Relaxed structures: I4/mcm Cr5B3(101) on Pm-3m ScPt(110)

3 cells of Cr5B3(101) on 6 of ScPt(110), with [1-3-1] along [2-21]; the film is strained by +1.3% and −0.8% in the plane and +0.0% along its normal. The learned potential PET-MAD placed the film on the substrate, for up to three pairs of terminations. DFT then relaxed up to 6 Å on each side of the interface, with the rest of the substrate held and the rest of the film rigid, and the same atoms of each slab alone.

The interface (45 B, 75 Cr, 30 Pt and 30 Sc atoms), relaxed in r2SCAN+rVV10:
180
Lattice="3.2821 9.2831 0 -9.8462 0 0 0 0 35.84" pbc="T T F"
Sc -6.561 4.632 6.97
Sc -3.279 4.632 6.97
Sc 0.003 4.632 6.97
Sc -6.561 9.274 6.97
Sc -3.279 9.274 6.97
Sc 0.003 9.274 6.97
Pt -8.205 2.309 7.227
Pt -4.923 2.309 7.227
Pt -1.641 2.309 7.227
Pt -4.923 6.95 7.227
Pt -1.641 6.95 7.227
Pt 1.641 6.95 7.227
Sc -6.564 2.311 9.316
Sc -3.282 2.311 9.316
Sc 0 2.311 9.316
Pt -4.927 4.631 9.27
Pt -1.644 4.631 9.27
Pt 1.637 4.631 9.27
Sc -6.565 6.952 9.316
Sc -3.282 6.952 9.316
Sc 0 6.952 9.316
Pt -4.927 9.273 9.27
Pt -1.645 9.273 9.27
Pt 1.638 9.273 9.27
Sc -6.564 0 11.604
Sc -3.282 0 11.604
Sc 0 0 11.604
Pt -8.205 2.321 11.604
Pt -4.923 2.321 11.604
Pt -1.641 2.321 11.604
Sc -6.564 4.641 11.604
Sc -3.282 4.641 11.604
Sc 0 4.641 11.604
Pt -4.923 6.962 11.604
Pt -1.641 6.962 11.604
Pt 1.641 6.962 11.604
Pt -8.21 0.148 13.843
Pt -1.588 4.746 13.825
Sc -6.623 7.022 13.85
Sc -3.321 6.978 13.8
Pt -1.784 9.239 13.812
Sc -3.228 2.274 13.908
Sc -6.485 2.424 13.943
Pt -4.848 4.642 13.941
Sc 0.027 7.021 13.875
Sc -0.018 2.474 13.978
Pt 1.604 4.737 13.988
Pt -1.421 0.157 14.126
Pt -4.943 7.36 15.884
Pt -8.154 2.564 15.975
Sc -0.17 9.126 16.006
Pt -4.783 2.472 16.14
Pt -1.998 7.085 16.109
Sc -3.018 4.601 16.16
Sc -6.577 0.254 16.282
Sc -6.393 4.878 16.315
Pt -1.67 2.313 16.392
Pt 2.034 7.449 16.361
Sc -9.621 0.346 16.511
Sc 0.172 5.592 16.643
B -4.914 1.016 17.824
B -0.853 3.802 17.799
B -6.142 7.027 17.793
B -8.106 1.607 18.095
Cr -3.949 6.785 18.056
B 0.604 7.856 18.093
Cr -2.678 0.761 18.168
Cr -8.3 3.76 18.169
B -3.877 4.713 18.339
Cr -1.466 8.223 18.63
Cr -6.285 2.582 18.7
Cr -1.982 5.688 18.664
Cr 2.401 8.758 18.825
Cr -0.329 1.983 18.863
Cr -5.857 5.085 18.93
Cr -6.712 0.221 19.013
Cr 2.004 6.347 18.963
Cr -2.409 3.302 19.058
B -8.825 0.398 19.155
B -0.112 6.622 19.152
B -4.492 3.499 19.352
Cr 0.035 4.514 19.641
Cr -4.309 1.389 19.748
Cr -5.409 7.587 19.712
B -3.168 7.502 19.981
B -2.074 1.301 20.057
B -7.588 4.403 20.073
Cr -8.215 2.233 20.274
Cr 0.516 8.419 20.28
Cr -3.82 5.365 20.352
B -6.243 1.455 20.618
B -1.873 4.551 20.612
B 2.497 7.615 20.624
Cr -1.418 6.574 20.979
Cr -0.296 0.375 21.054
Cr -5.796 3.47 21.072
Cr -7.752 0.004 21.172
Cr -3.378 3.105 21.212
Cr 0.983 6.199 21.156
Cr -0.921 2.708 21.291
Cr -6.405 5.794 21.311
Cr -2.019 8.879 21.301
B -0.486 4.755 21.727
B -4.865 1.648 21.767
B -5.956 7.837 21.75
Cr -8.362 3.903 22.049
Cr -3.969 7.008 22.044
Cr -2.869 0.802 22.055
B -9.008 1.781 22.349
B -0.263 7.96 22.344
B -4.635 4.875 22.37
Cr -6.795 1.685 22.678
Cr -2.403 4.785 22.678
Cr 1.959 7.873 22.676
B -2.274 2.638 22.991
B -7.745 5.732 22.991
B -3.368 8.827 22.991
Cr -4.357 2.903 23.431
Cr 0.02 5.997 23.431
Cr -5.451 9.091 23.431
Cr -4.801 0.471 23.55
Cr -0.425 3.566 23.55
Cr -5.895 6.66 23.55
Cr -0.865 1.136 23.666
Cr -6.335 4.23 23.666
Cr -1.959 7.325 23.666
B -2.949 1.399 24.11
B 1.427 4.494 24.11
B -4.043 7.588 24.11
Cr -8.293 2.354 24.405
Cr -3.917 5.449 24.405
Cr 0.459 8.543 24.405
B -6.07 2.27 24.722
B -1.694 5.364 24.722
B 2.682 8.459 24.722
Cr -6.726 0.143 25.046
Cr -2.35 3.237 25.046
Cr 2.026 6.332 25.046
B -0.379 2.387 25.36
B -5.849 5.481 25.36
B -1.473 8.576 25.36
Cr -4.313 1.354 25.771
Cr 0.063 4.448 25.771
Cr -5.407 7.543 25.771
Cr -1.863 0.954 25.946
Cr -7.333 4.048 25.946
Cr -2.957 7.143 25.946
Cr -9.306 0.569 26.049
Cr -4.93 3.663 26.049
Cr -0.553 6.758 26.049
B -8.845 2.61 26.464
B -4.469 5.704 26.464
B -0.093 8.798 26.464
Cr -6.853 1.795 26.731
Cr -2.477 4.89 26.731
Cr 1.899 7.984 26.731
B -3.153 2.739 27.045
B 1.223 5.833 27.045
B -4.247 8.928 27.045
Cr -0.942 2.724 27.419
Cr -6.412 5.818 27.419
Cr -2.036 8.913 27.419
B -0.771 0.579 27.936
B -6.241 3.673 27.936
B -1.865 6.767 27.936
Cr -2.874 0.759 28.044
Cr -8.344 3.853 28.044
Cr -3.968 6.947 28.044
Cr -8.634 1.335 28.217
Cr -4.898 2.026 28.211
Cr -4.257 4.429 28.217
Cr -0.522 5.12 28.211
Cr 0.119 7.523 28.217
Cr -5.992 8.215 28.211
B -6.92 2.374 28.83
B -2.544 5.468 28.83
B 1.833 8.563 28.83
Cr -6.77 0.272 28.921
Cr -2.393 3.366 28.921
Cr 1.983 6.46 28.921

The strained slab of I4/mcm Cr5B3(101) alone (45 B and 75 Cr atoms), relaxed in r2SCAN+rVV10:
120
Lattice="3.2821 9.2831 0 -9.8462 0 0 0 0 24" pbc="T T F"
B -5.109 0.704 6.503
B -0.733 3.799 6.503
B -6.203 6.893 6.503
Cr -2.957 0.619 6.68
Cr -8.427 3.713 6.681
Cr -4.051 6.807 6.681
B -8.188 1.643 6.805
B -3.812 4.738 6.805
B 0.565 7.832 6.805
Cr -6.345 2.555 7.313
Cr -1.969 5.649 7.313
Cr 2.407 8.744 7.313
Cr -0.354 1.949 7.351
Cr -5.824 5.043 7.351
Cr -1.448 8.137 7.351
Cr -6.741 0.216 7.622
Cr -2.365 3.311 7.622
Cr 2.011 6.405 7.622
B -8.841 0.375 7.752
B -4.464 3.469 7.753
B -0.088 6.563 7.752
Cr -4.29 1.394 8.277
Cr 0.086 4.488 8.277
Cr -5.384 7.583 8.277
B -2.072 1.292 8.561
B -7.542 4.386 8.561
B -3.166 7.48 8.561
Cr -8.226 2.248 8.892
Cr -3.85 5.343 8.892
Cr 0.526 8.437 8.892
B -6.253 1.451 9.198
B -1.877 4.545 9.198
B 2.499 7.64 9.198
Cr -0.328 0.379 9.602
Cr -5.798 3.473 9.602
Cr -1.422 6.567 9.602
Cr -7.774 0.02 9.758
Cr -3.398 3.115 9.758
Cr 0.978 6.209 9.758
Cr -0.94 2.689 9.874
Cr -6.41 5.784 9.874
Cr -2.034 8.878 9.874
B -4.87 1.652 10.322
B -0.494 4.747 10.322
B -5.964 7.841 10.322
Cr -2.883 0.807 10.616
Cr -8.353 3.902 10.616
Cr -3.977 6.996 10.616
B -9.021 1.779 10.935
B -4.645 4.874 10.935
B -0.269 7.968 10.935
Cr -6.791 1.691 11.251
Cr -2.415 4.785 11.251
Cr 1.961 7.879 11.251
B -2.282 2.64 11.562
B -7.752 5.734 11.562
B -3.376 8.829 11.562
Cr -4.364 2.905 12.002
Cr 0.012 5.999 12.002
Cr -5.458 9.093 12.002
Cr -4.809 0.473 12.121
Cr -0.433 3.568 12.121
Cr -5.903 6.662 12.121
Cr -0.873 1.138 12.238
Cr -6.343 4.232 12.238
Cr -1.967 7.326 12.238
B -2.956 1.401 12.681
B 1.42 4.495 12.681
B -4.05 7.59 12.681
Cr -8.301 2.356 12.977
Cr -3.925 5.451 12.977
Cr 0.452 8.545 12.977
B -6.077 2.272 13.293
B -1.701 5.366 13.293
B 2.675 8.461 13.293
Cr -6.733 0.145 13.617
Cr -2.357 3.239 13.617
Cr 2.019 6.333 13.617
B -0.387 2.389 13.932
B -5.857 5.483 13.932
B -1.481 8.578 13.932
Cr -4.321 1.356 14.342
Cr 0.055 4.45 14.342
Cr -5.415 7.544 14.342
Cr -1.871 0.956 14.517
Cr -7.341 4.05 14.517
Cr -2.965 7.144 14.517
Cr -9.313 0.571 14.62
Cr -4.937 3.665 14.62
Cr -0.561 6.76 14.62
B -8.852 2.612 15.036
B -4.476 5.706 15.036
B -0.1 8.8 15.036
Cr -6.86 1.797 15.302
Cr -2.484 4.891 15.302
Cr 1.892 7.986 15.302
B -3.16 2.741 15.616
B 1.216 5.835 15.616
B -4.254 8.93 15.616
Cr -0.95 2.726 15.991
Cr -6.42 5.82 15.991
Cr -2.044 8.915 15.991
B -0.778 0.581 16.507
B -6.248 3.675 16.507
B -1.872 6.769 16.507
Cr -2.882 0.76 16.615
Cr -8.352 3.855 16.615
Cr -3.976 6.949 16.615
Cr -8.641 1.336 16.788
Cr -4.906 2.028 16.782
Cr -4.265 4.431 16.788
Cr -0.53 5.122 16.782
Cr 0.111 7.525 16.788
Cr -6 8.217 16.782
B -6.927 2.376 17.401
B -2.551 5.47 17.401
B 1.825 8.565 17.401
Cr -6.777 0.274 17.492
Cr -2.401 3.368 17.492
Cr 1.975 6.462 17.492

The interface (45 B, 75 Cr, 30 Pt and 30 Sc atoms), relaxed in r2SCAN+rVV10:
180
Lattice="3.2821 9.2831 0 -9.8462 0 0 0 0 35.84" pbc="T T F"
Sc -6.561 4.632 6.873
Sc -3.279 4.632 6.873
Sc 0.003 4.632 6.873
Sc -6.561 9.274 6.873
Sc -3.279 9.274 6.873
Sc 0.003 9.274 6.873
Pt -8.205 2.309 7.13
Pt -4.923 2.309 7.13
Pt -1.641 2.309 7.13
Pt -4.923 6.95 7.13
Pt -1.641 6.95 7.13
Pt 1.641 6.95 7.13
Sc -6.564 2.311 9.22
Sc -3.282 2.311 9.22
Sc 0 2.311 9.22
Pt -4.927 4.631 9.174
Pt -1.644 4.631 9.174
Pt 1.637 4.631 9.174
Sc -6.565 6.952 9.22
Sc -3.282 6.952 9.22
Sc 0 6.952 9.22
Pt -4.927 9.273 9.174
Pt -1.645 9.273 9.174
Pt 1.638 9.273 9.174
Sc -6.564 0 11.508
Sc -3.282 0 11.508
Sc 0 0 11.508
Pt -8.205 2.321 11.508
Pt -4.923 2.321 11.508
Pt -1.641 2.321 11.508
Sc -6.564 4.641 11.508
Sc -3.282 4.641 11.508
Sc 0 4.641 11.508
Pt -4.923 6.962 11.508
Pt -1.641 6.962 11.508
Pt 1.641 6.962 11.508
Pt -1.67 4.642 13.585
Pt -1.723 0.004 13.744
Pt -4.892 0.05 13.725
Pt -8.065 4.721 13.704
Sc -3.311 7.025 13.726
Sc -6.532 2.34 13.757
Sc -6.586 7.089 13.849
Pt -8.178 0.066 13.897
Sc -0.047 2.211 13.859
Sc -3.232 2.404 13.924
Pt -4.994 4.737 13.854
Sc -0.126 7.025 13.892
Sc 0.066 4.551 15.725
Pt -8.066 2.469 15.904
Pt -5.013 2.593 15.936
Sc -3.206 4.967 16.002
Pt 1.539 6.928 15.968
Pt -4.935 7.144 15.952
Sc -3.188 0.189 16.154
Sc -3.024 9.012 16.183
Sc -6.593 4.789 16.422
Sc 0.006 0.399 16.639
Pt -1.721 2.541 16.615
Pt -1.102 6.776 17.134
B -6.527 7.364 17.541
B -5.328 1.331 17.637
B -1.154 4.548 17.701
Cr -7.504 1.625 18.225
Cr -3.762 2.519 18.313
Cr 0.414 3.072 18.331
Cr 0.767 5.452 18.252
Cr 1.267 7.853 18.32
Cr -4.759 8.539 18.278
Cr -3.062 4.908 18.549
Cr -5.059 6.049 18.479
Cr -0.781 9.146 18.536
B -6.123 0.118 18.633
B -7.162 6.191 18.65
B -1.729 3.208 18.729
Cr -1.655 1.056 19.071
Cr -2.701 7.296 19.117
Cr -7.023 4.126 19.187
B -9.266 0.998 19.317
B -4.862 4.092 19.487
B -0.458 7.174 19.469
Cr -6.594 8.129 19.639
Cr -5.498 1.952 19.726
Cr -1.043 5.022 19.803
B -3.5 1.159 20.048
B 0.906 4.206 20.038
B -4.6 7.317 20.049
Cr -7.444 0.083 20.482
Cr -3.049 3.168 20.504
Cr 1.328 6.246 20.462
Cr -0.609 2.747 20.56
Cr -6.116 5.884 20.609
Cr -1.736 8.987 20.599
Cr -8.048 2.341 20.718
Cr -3.64 5.486 20.774
Cr 0.729 8.566 20.768
B -2.11 1.332 21.141
B -7.58 4.412 21.166
B -3.213 7.54 21.162
Cr -0.132 0.488 21.438
Cr -5.605 3.585 21.499
Cr -1.229 6.691 21.475
B -6.269 1.465 21.787
B -1.885 4.561 21.815
B 2.489 7.652 21.765
Cr -4.039 1.371 22.118
Cr 0.345 4.449 22.118
Cr -5.137 7.562 22.105
B 0.464 2.31 22.406
B -5.016 5.419 22.425
B -0.633 8.514 22.416
Cr -1.612 2.58 22.84
Cr -7.093 5.684 22.853
Cr -2.716 8.779 22.863
Cr -2.06 0.154 22.977
Cr -7.531 3.248 22.977
Cr -3.155 6.343 22.977
Cr -7.972 0.82 23.096
Cr -3.596 3.915 23.096
Cr 0.78 7.009 23.096
B -0.21 1.085 23.537
B -5.681 4.18 23.537
B -1.304 7.274 23.537
Cr -5.543 2.031 23.838
Cr -1.167 5.125 23.838
Cr -6.637 8.22 23.838
B -3.323 1.952 24.164
B 1.053 5.047 24.164
B -4.417 8.141 24.164
Cr 0.384 2.924 24.473
Cr -5.086 6.019 24.473
Cr -0.71 9.113 24.473
B -7.47 2.067 24.767
B -3.094 5.162 24.767
B 1.282 8.256 24.767
Cr -1.566 1.031 25.215
Cr -7.036 4.125 25.215
Cr -2.659 7.22 25.215
Cr -8.971 0.631 25.326
Cr -4.595 3.725 25.326
Cr -0.219 6.82 25.326
Cr -6.528 0.253 25.475
Cr -2.152 3.347 25.475
Cr 2.224 6.441 25.475
B -6.09 2.291 25.913
B -1.714 5.385 25.913
B 2.662 8.479 25.913
Cr -4.113 1.474 26.194
Cr 0.263 4.569 26.194
Cr -5.207 7.663 26.194
B -0.437 2.451 26.528
B -5.907 5.545 26.528
B -1.531 8.639 26.528
Cr -8.083 2.373 26.76
Cr -3.707 5.467 26.76
Cr 0.669 8.562 26.76
B -7.855 0.188 27.138
B -3.479 3.282 27.138
B 0.897 6.376 27.138
Cr -0.1 0.485 27.567
Cr -5.57 3.579 27.567
Cr -1.194 6.674 27.567
Cr -6.075 1.187 27.843
Cr -2.112 1.756 27.799
Cr -1.699 4.281 27.843
Cr -7.582 4.85 27.799
Cr -7.169 7.376 27.843
Cr -3.206 7.944 27.799
B -4.161 2.077 28.296
B 0.215 5.171 28.296
B -5.255 8.266 28.296
Cr 0.461 3.045 28.413
Cr -5.009 6.139 28.413
Cr -0.633 9.233 28.413
B -7.27 2.884 28.68
B -2.894 5.978 28.68
B 1.482 9.072 28.68
Cr -8.003 0.972 29.016
Cr -3.627 4.066 29.016
Cr 0.749 7.161 29.016

The strained slab of I4/mcm Cr5B3(101) alone (45 B and 75 Cr atoms), relaxed in r2SCAN+rVV10:
120
Lattice="3.2821 9.2831 0 -9.8462 0 0 0 0 25.6" pbc="T T F"
B -5.451 1.237 7.127
B -1.075 4.331 7.127
B -6.545 7.426 7.127
Cr -3.85 2.457 7.71
Cr 0.526 5.551 7.71
Cr -4.944 8.645 7.71
Cr -7.392 1.783 7.811
Cr -3.016 4.877 7.811
Cr 1.36 7.972 7.811
Cr 0.319 2.984 7.934
B -1.798 3.059 7.936
Cr -5.151 6.078 7.934
B -7.268 6.154 7.936
B -2.892 9.248 7.936
Cr -0.775 9.172 7.934
Cr -1.576 1.023 8.539
Cr -7.046 4.117 8.539
Cr -2.67 7.211 8.539
B -9.227 1.008 8.846
B -4.851 4.103 8.846
B -0.475 7.197 8.847
Cr -5.499 1.962 9.171
Cr -1.122 5.056 9.171
Cr -6.593 8.15 9.171
B -3.483 1.151 9.436
B 0.893 4.245 9.436
B -4.577 7.34 9.436
Cr -7.449 0.088 9.893
Cr -3.073 3.183 9.893
Cr 1.303 6.277 9.893
Cr -0.642 2.805 10.001
Cr -6.112 5.9 10.001
Cr -1.736 8.994 10.001
Cr -8.028 2.372 10.17
Cr -3.652 5.467 10.17
Cr 0.724 8.561 10.17
B -2.12 1.35 10.561
B -7.59 4.444 10.561
B -3.214 7.538 10.561
Cr -0.153 0.508 10.896
Cr -5.623 3.602 10.896
Cr -1.247 6.697 10.896
B -6.278 1.472 11.223
B -1.901 4.566 11.223
B 2.475 7.661 11.223
Cr -4.04 1.371 11.52
Cr 0.336 4.465 11.52
Cr -5.134 7.56 11.52
B 0.442 2.334 11.83
B -5.029 5.428 11.829
B -0.652 8.523 11.83
Cr -1.637 2.601 12.276
Cr -7.107 5.695 12.276
Cr -2.731 8.79 12.276
Cr -2.077 0.169 12.395
Cr -7.547 3.263 12.395
Cr -3.171 6.357 12.395
Cr -7.989 0.835 12.513
Cr -3.612 3.929 12.513
Cr 0.764 7.024 12.513
B -0.227 1.1 12.955
B -5.697 4.195 12.955
B -1.321 7.289 12.955
Cr -5.559 2.046 13.256
Cr -1.183 5.14 13.256
Cr -6.654 8.234 13.256
B -3.339 1.967 13.581
B 1.037 5.061 13.581
B -4.433 8.156 13.581
Cr 0.368 2.939 13.89
Cr -5.103 6.033 13.89
Cr -0.726 9.128 13.89
B -7.487 2.082 14.184
B -3.111 5.176 14.184
B 1.266 8.271 14.184
Cr -1.582 1.046 14.632
Cr -7.052 4.14 14.632
Cr -2.676 7.234 14.632
Cr -8.988 0.645 14.743
Cr -4.611 3.74 14.743
Cr -0.235 6.834 14.743
Cr -6.545 0.267 14.893
Cr -2.169 3.362 14.893
Cr 2.207 6.456 14.893
B -6.106 2.305 15.33
B -1.73 5.4 15.33
B 2.646 8.494 15.33
Cr -4.13 1.489 15.612
Cr 0.246 4.583 15.612
Cr -5.224 7.677 15.612
B -0.453 2.465 15.945
B -5.923 5.56 15.945
B -1.547 8.654 15.945
Cr -8.1 2.388 16.177
Cr -3.724 5.482 16.177
Cr 0.652 8.576 16.177
B -7.872 0.202 16.555
B -3.496 3.297 16.555
B 0.88 6.391 16.555
Cr -0.116 0.5 16.985
Cr -5.587 3.594 16.985
Cr -1.21 6.688 16.985
Cr -2.129 1.77 17.216
Cr -7.599 4.865 17.216
Cr -3.223 7.959 17.216
Cr -6.092 1.201 17.26
Cr -1.716 4.296 17.26
Cr -7.186 7.39 17.26
B -4.178 2.092 17.713
B 0.199 5.186 17.713
B -5.272 8.28 17.713
Cr 0.444 3.059 17.83
Cr -5.026 6.154 17.83
Cr -0.65 9.248 17.83
B -7.286 2.898 18.098
B -2.91 5.993 18.098
B 1.466 9.087 18.098
Cr -8.02 0.987 18.434
Cr -3.644 4.081 18.434
Cr 0.732 7.175 18.434

The interface (45 B, 75 Cr, 30 Pt and 30 Sc atoms), relaxed in r2SCAN+rVV10:
180
Lattice="3.2821 9.2831 0 -9.8462 0 0 0 0 35.84" pbc="T T F"
Sc -6.561 4.632 6.903
Sc -3.279 4.632 6.903
Sc 0.003 4.632 6.903
Sc -6.561 9.274 6.903
Sc -3.279 9.274 6.903
Sc 0.003 9.274 6.903
Pt -8.205 2.309 7.16
Pt -4.923 2.309 7.16
Pt -1.641 2.309 7.16
Pt -4.923 6.95 7.16
Pt -1.641 6.95 7.16
Pt 1.641 6.95 7.16
Sc -6.564 2.311 9.25
Sc -3.282 2.311 9.25
Sc 0 2.311 9.25
Pt -4.927 4.631 9.204
Pt -1.644 4.631 9.204
Pt 1.637 4.631 9.204
Sc -6.565 6.952 9.25
Sc -3.282 6.952 9.25
Sc 0 6.952 9.25
Pt -4.927 9.273 9.204
Pt -1.645 9.273 9.204
Pt 1.638 9.273 9.204
Sc -6.564 0 11.538
Sc -3.282 0 11.538
Sc 0 0 11.538
Pt -8.205 2.321 11.538
Pt -4.923 2.321 11.538
Pt -1.641 2.321 11.538
Sc -6.564 4.641 11.538
Sc -3.282 4.641 11.538
Sc 0 4.641 11.538
Pt -4.923 6.962 11.538
Pt -1.641 6.962 11.538
Pt 1.641 6.962 11.538
Pt -5.015 9.24 13.638
Sc -3.337 2.219 13.739
Pt -1.607 4.589 13.666
Sc -0.008 7.025 13.748
Pt -8.197 4.565 13.788
Sc -6.631 6.856 13.787
Pt -1.748 9.239 13.81
Pt 1.638 9.234 13.837
Pt -5.096 4.543 13.863
Sc -3.479 6.927 13.93
Sc -6.743 2.244 13.983
Sc -0.137 2.2 14.252
Pt -1.605 6.728 15.76
Pt -4.95 2.257 15.884
Sc -3.074 4.305 15.951
Pt 1.475 7.153 16.041
Sc 0.207 4.727 16.076
Sc -5.991 8.636 16.07
Sc -2.817 0.444 16.394
Pt -8.039 2.545 16.436
Sc -6.513 5.19 16.517
Sc -2.681 9.102 16.529
Pt -4.241 6.567 16.758
Pt -1.007 2.534 17.043
B -3.019 2.744 18.004
Cr -5.049 3.505 18.007
B 1.271 5.926 17.976
Cr -0.723 6.797 17.978
Cr -9.349 0.781 18.053
B -4.296 8.941 18.176
Cr -4.613 1.431 18.63
Cr 1.71 7.986 18.642
Cr -7.103 1.738 18.714
Cr -2.761 4.859 18.693
Cr -5.813 7.646 18.735
Cr -7.752 4.06 18.842
Cr -0.346 4.625 18.758
Cr -2.147 0.979 18.96
Cr -3.269 7.188 18.985
B -7.185 6.084 19.052
B -2.795 9.225 19.058
B -1.718 3.058 19.21
Cr -5.209 5.269 19.489
Cr -0.814 8.379 19.493
Cr 0.219 2.186 19.617
B -0.39 0.03 19.925
B -5.936 3.17 19.915
B -1.512 6.261 19.931
Cr -3.644 3.067 20.183
Cr 0.75 6.174 20.176
Cr -4.732 9.254 20.232
B -3.558 0.929 20.494
B 0.825 4.029 20.502
B -4.657 7.101 20.505
Cr -5.615 1.167 20.923
Cr -6.72 7.342 20.921
Cr -1.235 4.288 20.966
Cr -7.161 4.942 21.012
Cr -1.715 1.885 21.095
Cr -2.788 8.073 21.057
Cr -7.599 2.514 21.19
Cr -3.225 5.609 21.188
Cr 1.16 8.714 21.197
B 0.164 2.791 21.635
B -5.313 5.858 21.597
B -0.927 8.967 21.597
Cr -9.545 0.637 21.943
Cr -5.172 3.73 21.927
Cr -0.792 6.835 21.931
B -2.957 3.639 22.235
B 1.422 6.739 22.237
B -7.325 0.548 22.253
Cr -3.607 1.51 22.562
Cr 0.785 4.61 22.563
Cr -4.697 7.686 22.564
B -1.628 0.67 22.875
B -7.096 3.772 22.861
B -2.721 6.865 22.866
Cr -1.186 2.728 23.313
Cr -6.656 5.822 23.313
Cr -2.28 8.916 23.313
Cr -8.591 2.335 23.431
Cr -4.215 5.429 23.431
Cr 0.161 8.524 23.431
Cr -6.155 1.942 23.55
Cr -1.779 5.036 23.55
Cr 2.597 8.13 23.55
B -0.24 0.901 23.992
B -5.71 3.996 23.992
B -1.334 7.09 23.992
Cr -8.107 0.062 24.283
Cr -3.731 3.156 24.283
Cr 0.645 6.251 24.283
B -4.395 1.033 24.612
B -0.019 4.128 24.612
B -5.489 7.222 24.612
Cr -2.171 0.954 24.934
Cr -7.641 4.048 24.934
Cr -3.265 7.142 24.934
B -7.499 1.889 25.227
B -3.123 4.984 25.227
B 1.253 8.078 25.227
Cr 0.259 2.166 25.664
Cr -5.211 5.26 25.664
Cr -0.835 8.354 25.664
Cr -5.645 2.805 25.792
Cr -1.269 5.899 25.792
Cr 3.107 8.994 25.792
Cr -6.09 0.414 25.934
Cr -1.713 3.508 25.934
Cr -7.184 6.603 25.934
B -8.159 0.654 26.342
B -3.783 3.748 26.342
B 0.593 6.843 26.342
Cr -3.683 1.62 26.625
Cr 0.693 4.715 26.625
Cr -4.777 7.809 26.625
B -1.464 1.562 26.99
B -6.934 4.657 26.99
B -2.558 7.751 26.99
Cr -7.577 2.534 27.261
Cr -3.201 5.629 27.261
Cr 1.175 8.723 27.261
B -5.643 1.658 27.753
B -1.267 4.752 27.753
B -6.737 7.846 27.753
Cr -9.493 0.618 27.936
Cr -5.117 3.712 27.936
Cr -0.74 6.806 27.936
Cr -7.152 0.198 28.23
Cr -0.264 2.948 28.184
Cr -2.776 3.293 28.23
Cr -5.735 6.042 28.184
Cr 1.6 6.387 28.23
Cr -1.358 9.137 28.184
B -4.219 1.854 28.697
B 0.157 4.949 28.697
B -5.313 8.043 28.697
Cr -2.367 0.915 28.871
Cr -7.838 4.01 28.871
Cr -3.461 7.104 28.871
B -8.476 1.986 29.042
B -4.1 5.08 29.042
B 0.276 8.174 29.042

The strained slab of I4/mcm Cr5B3(101) alone (45 B and 75 Cr atoms), relaxed in r2SCAN+rVV10:
120
Lattice="3.2821 9.2831 0 -9.8462 0 0 0 0 24" pbc="T T F"
Cr -9.585 0.425 6.484
B -3.262 2.693 6.548
Cr -5.209 3.518 6.484
B 1.114 5.787 6.548
Cr -0.833 6.613 6.484
B -4.356 8.882 6.548
Cr -4.814 1.387 7.189
Cr -7.268 1.617 7.203
Cr -0.438 4.481 7.189
Cr -2.892 4.712 7.203
Cr -5.908 7.576 7.189
Cr 1.484 7.806 7.203
Cr -2.354 0.815 7.382
B -1.771 2.857 7.371
Cr -7.825 3.91 7.382
B -7.241 5.951 7.371
Cr -3.449 7.004 7.382
B -2.865 9.046 7.371
Cr 0.143 1.993 7.995
Cr -5.327 5.087 7.995
Cr -0.951 8.182 7.995
B -6.023 3.008 8.382
B -1.647 6.102 8.382
B 2.73 9.197 8.382
Cr -3.769 2.924 8.678
Cr 0.607 6.018 8.678
Cr -4.863 9.113 8.678
B -3.693 0.779 8.944
B 0.683 3.873 8.944
B -4.787 6.968 8.944
Cr -5.756 1.028 9.374
Cr -1.38 4.122 9.374
Cr -6.85 7.216 9.374
Cr -1.836 1.743 9.483
Cr -7.306 4.837 9.483
Cr -2.93 7.931 9.483
Cr -7.728 2.383 9.65
Cr -3.352 5.477 9.65
Cr 1.024 8.571 9.65
B 0.027 2.644 10.056
B -5.443 5.739 10.056
B -1.067 8.833 10.056
Cr 0.17 0.508 10.39
Cr -5.3 3.602 10.39
Cr -0.924 6.696 10.39
B -7.46 0.415 10.701
B -3.083 3.51 10.701
B 1.293 6.604 10.701
Cr -3.73 1.378 11.007
Cr 0.646 4.472 11.007
Cr -4.824 7.567 11.007
B -1.758 0.55 11.314
B -7.228 3.645 11.314
B -2.852 6.739 11.314
Cr -1.317 2.597 11.763
Cr -6.788 5.691 11.763
Cr -2.411 8.786 11.763
Cr -8.723 2.204 11.881
Cr -4.347 5.299 11.881
Cr 0.029 8.393 11.881
Cr -6.287 1.811 11.999
Cr -1.911 4.905 11.999
Cr 2.465 8 11.999
B -0.372 0.771 12.441
B -5.842 3.865 12.441
B -1.466 6.959 12.441
Cr -3.863 3.025 12.733
Cr 0.513 6.12 12.733
Cr -4.957 9.214 12.733
B -4.527 0.902 13.061
B -0.151 3.997 13.061
B -5.621 7.091 13.061
Cr -2.303 0.823 13.384
Cr -7.773 3.917 13.384
Cr -3.397 7.012 13.384
B -7.63 1.759 13.676
B -3.254 4.853 13.676
B 1.122 7.947 13.676
Cr 0.128 2.035 14.114
Cr -5.342 5.129 14.114
Cr -0.966 8.224 14.114
Cr -5.777 2.675 14.241
Cr -1.401 5.769 14.241
Cr 2.975 8.863 14.241
Cr -6.221 0.283 14.384
Cr -1.845 3.378 14.384
Cr -7.315 6.472 14.384
B -8.291 0.523 14.791
B -3.915 3.617 14.791
B 0.462 6.712 14.791
Cr -3.814 1.489 15.075
Cr 0.562 4.584 15.075
Cr -4.908 7.678 15.075
B -1.596 1.431 15.439
B -7.066 4.526 15.439
B -2.69 7.62 15.439
Cr -7.709 2.404 15.71
Cr -3.332 5.498 15.71
Cr 1.044 8.592 15.71
B -5.775 1.527 16.203
B -1.399 4.621 16.203
B -6.869 7.716 16.203
Cr -9.624 0.487 16.386
Cr -5.248 3.581 16.386
Cr -0.872 6.676 16.386
Cr -0.396 2.817 16.634
Cr -5.866 5.912 16.634
Cr -1.49 9.006 16.634
Cr -7.283 0.068 16.679
Cr -2.907 3.162 16.679
Cr 1.469 6.256 16.679
B -4.35 1.724 17.146
B 0.026 4.818 17.146
B -5.444 7.912 17.146
Cr -2.499 0.784 17.32
Cr -7.969 3.879 17.32
Cr -3.593 6.973 17.32
B -8.608 1.855 17.491
B -4.232 4.949 17.491
B 0.144 8.044 17.491
